Relaxed structures: I41/amd ThSiO4(110) on Pmn21 Cu2ZnSiS4(110)

2 cells of ThSiO4(110) on 1 of Cu2ZnSiS4(110), with [001] along [001]; the film is strained by −3.7% and −3.9% in the plane and +5.6% along its normal. The learned potential PET-MAD placed the film on the substrate, for up to three pairs of terminations. DFT then relaxed up to 6 Å on each side of the interface, with the rest of the substrate held and the rest of the film rigid, and the same atoms of each slab alone.

The interface (16 Cu, 64 O, 32 S, 24 Si, 16 Th and 8 Zn atoms), relaxed in r2SCAN+rVV10:
160
Lattice="6.0986 0 0 0 9.6847 0 0 0 53.76" pbc="T T F"
S 3.768 2.814 6.795
S 0.771 5.22 7.303
Zn 5.893 3.181 7.475
Cu 2.88 4.635 7.724
S 3.729 9.221 7.883
S 0.944 1.41 8.293
Si 3.114 1.481 8.342
Cu 5.805 9.257 8.554
Si 0.067 5.767 9.24
S 4.022 5.851 9.192
S 0.847 7.716 9.642
Cu 3.129 7.932 9.626
Cu 6.082 2.218 10.226
S 3.796 2.167 10.299
S 0.742 4.353 10.713
Zn 3.09 4.367 10.731
Zn 0.041 8.439 11.715
S 3.818 8.405 11.729
Cu 3.031 0.831 12.013
S 0.771 0.943 12.053
Cu 6.08 5.018 12.761
S 3.82 5.072 12.867
Si 3.094 7.062 13.22
S 0.954 7.02 13.267
S 4.003 1.596 13.931
Si 0.045 1.554 13.979
S 0.771 3.543 14.332
Cu 3.031 3.598 14.438
S 3.82 7.673 15.146
Cu 6.08 7.785 15.186
S 0.752 0.226 15.494
Zn 3.087 0.194 15.53
Zn 0.037 4.214 16.469
S 3.802 4.182 16.506
Cu 3.031 6.308 16.813
S 0.771 6.42 16.853
Cu 6.08 0.81 17.561
S 3.82 0.864 17.667
Si 3.094 2.854 18.02
S 0.954 2.812 18.068
S 4.003 7.073 18.732
Si 0.045 7.031 18.78
S 0.771 9.02 19.133
Cu 3.031 9.075 19.238
S 3.826 3.458 19.947
Cu 6.091 3.575 20.001
S 0.76 5.708 20.307
Zn 3.089 5.656 20.298
Zn 0.035 0.024 21.27
S 3.798 0.033 21.263
S 0.747 2.221 21.695
Cu 3.008 2.158 21.661
Cu 0.071 6.274 22.428
S 3.896 6.377 22.397
Si 3.114 8.345 22.738
S 0.98 8.317 22.876
Cu 2.847 4.739 23.436
Si 0.003 2.929 23.601
S 3.96 2.85 23.597
S 0.757 4.844 24.084
S 3.877 8.988 24.618
Cu 0.013 9.169 24.698
Zn 2.923 1.405 25.236
S 0.59 1.632 25.212
O 0.23 8.056 26.488
O 3.157 2.817 26.646
O 5.279 4.594 26.755
O 2.392 0.019 26.991
Th 1.098 3.691 27.477
Si 4.2 3.693 27.526
Th 4.306 8.544 27.584
Si 1.269 8.695 27.555
O 2.222 7.57 28.295
O 5.204 2.728 28.411
O 3.142 4.594 28.399
O 0.193 9.405 28.574
O 1.696 2.171 29.242
O 4.748 6.982 29.227
O 0.659 5.173 29.297
O 3.749 0.325 29.364
Si 2.709 1.29 30.169
Th 5.759 1.311 30.22
Th 2.686 6.115 30.161
Si 5.751 6.104 30.166
O 0.654 7.035 31.042
O 1.705 0.421 31.11
O 3.7 2.226 31.061
O 4.724 5.236 31.072
O 2.177 4.619 31.939
O 3.22 7.663 31.927
O 0.161 2.825 31.951
O 5.241 9.465 31.962
Si 1.173 3.717 32.844
Th 4.222 3.718 32.844
Th 1.173 8.56 32.844
Si 4.223 8.559 32.844
O 0.163 4.61 33.75
O 3.213 9.453 33.75
O 2.186 2.831 33.755
O 5.235 7.674 33.755
O 0.661 0.411 34.592
O 4.736 2.189 34.597
O 3.711 5.253 34.592
O 1.687 7.032 34.597
Th 2.697 1.295 35.505
Si 5.747 1.296 35.503
Si 2.698 6.138 35.503
Th 5.747 6.138 35.505
O 4.739 0.406 36.41
O 0.658 2.177 36.42
O 1.69 5.248 36.41
O 3.707 7.019 36.42
O 5.231 4.595 37.243
O 2.182 9.438 37.243
O 3.212 2.827 37.258
O 0.163 7.67 37.258
Th 1.173 3.718 38.164
Si 4.223 3.717 38.164
Si 1.173 8.559 38.164
Th 4.222 8.56 38.164
O 5.235 2.831 39.075
O 3.213 4.61 39.07
O 2.186 7.674 39.075
O 0.163 9.453 39.07
O 3.711 0.411 39.912
O 1.687 2.189 39.917
O 0.661 5.253 39.912
O 4.736 7.032 39.917
Si 2.698 1.296 40.823
Th 5.747 1.295 40.825
Th 2.697 6.138 40.825
Si 5.747 6.138 40.823
O 1.689 0.396 41.717
O 3.708 2.186 41.725
O 4.739 5.238 41.717
O 0.658 7.029 41.725
O 0.161 2.822 42.57
O 2.185 4.6 42.56
O 3.21 7.664 42.57
O 5.234 9.442 42.56
Si 1.174 3.715 43.461
Th 4.223 3.717 43.479
Th 1.173 8.559 43.479
Si 4.223 8.557 43.461
O 2.174 2.785 44.35
O 0.176 4.648 44.345
O 5.223 7.628 44.35
O 3.225 9.49 44.345
O 0.608 0.317 45.263
O 4.787 2.287 45.27
O 3.657 5.159 45.263
O 1.737 7.13 45.27
Th 2.697 1.294 46.049
Th 5.747 6.137 46.049
Si 5.747 1.298 46.212
Si 2.698 6.141 46.212
O 4.562 0.556 47.027
O 0.832 2.032 47.037
O 1.513 5.399 47.027
O 3.881 6.874 47.037

The strained slab of I41/amd ThSiO4(110) alone (64 O, 16 Si and 16 Th atoms), relaxed in r2SCAN+rVV10:
96
Lattice="6.0986 0 0 0 9.6847 0 0 0 33.6" pbc="T T F"
O 3.059 2.972 6.609
O 5.396 4.457 6.577
O 0.009 7.814 6.609
O 2.347 9.299 6.577
Si 4.23 3.728 7.429
Si 1.181 8.57 7.429
Th 1.181 3.735 7.569
Th 4.229 8.578 7.569
O 5.192 2.76 8.38
O 3.277 4.724 8.358
O 2.143 7.601 8.379
O 0.227 9.567 8.358
O 3.707 0.387 9.282
O 1.71 2.255 9.298
O 0.658 5.23 9.282
O 4.759 7.097 9.298
Si 2.709 1.314 10.176
Th 5.759 1.31 10.163
Th 2.71 6.152 10.163
Si 5.758 6.156 10.176
O 1.695 0.414 11.067
O 3.724 2.198 11.079
O 4.745 5.256 11.067
O 0.674 7.04 11.079
O 0.175 2.831 11.927
O 2.193 4.622 11.918
O 3.225 7.674 11.927
O 5.243 9.465 11.918
Si 1.185 3.73 12.827
Th 4.233 3.731 12.827
Th 1.184 8.573 12.827
Si 4.234 8.573 12.827
O 2.198 2.845 13.737
O 0.175 4.623 13.733
O 5.247 7.687 13.737
O 3.224 9.466 13.733
O 0.673 0.424 14.575
O 4.747 2.202 14.58
O 3.722 5.266 14.575
O 1.698 7.045 14.58
Th 2.709 1.309 15.488
Si 5.759 1.309 15.486
Si 2.709 6.151 15.486
Th 5.758 6.151 15.488
O 4.75 0.419 16.393
O 0.669 2.19 16.403
O 1.701 5.261 16.393
O 3.718 7.032 16.403
O 3.223 2.84 17.241
O 5.243 4.608 17.227
O 0.174 7.683 17.241
O 2.194 9.451 17.227
Th 1.184 3.731 18.147
Si 4.234 3.73 18.147
Si 1.185 8.573 18.147
Th 4.233 8.573 18.147
O 5.247 2.845 19.058
O 3.224 4.623 19.053
O 2.198 7.687 19.058
O 0.175 9.466 19.053
O 3.722 0.424 19.895
O 1.698 2.202 19.9
O 0.673 5.266 19.895
O 4.747 7.045 19.9
Si 2.709 1.309 20.806
Th 5.758 1.309 20.808
Th 2.709 6.151 20.808
Si 5.759 6.151 20.806
O 1.701 0.409 21.7
O 3.719 2.2 21.708
O 4.75 5.251 21.7
O 0.67 7.042 21.708
O 2.197 4.613 22.543
O 5.246 9.456 22.543
O 0.172 2.835 22.553
O 3.222 7.677 22.553
Si 1.185 3.728 23.444
Si 4.235 8.57 23.444
Th 4.234 3.73 23.462
Th 1.185 8.572 23.462
O 2.185 2.798 24.332
O 0.187 4.661 24.328
O 5.234 7.641 24.332
O 3.236 9.504 24.328
O 0.619 0.33 25.246
O 3.668 5.172 25.246
O 4.798 2.3 25.253
O 1.749 7.143 25.253
Th 2.709 1.308 26.032
Th 5.758 6.15 26.032
Si 5.758 1.312 26.195
Si 2.709 6.154 26.195
O 4.574 0.57 27.01
O 0.843 2.045 27.02
O 1.524 5.412 27.01
O 3.892 6.888 27.02
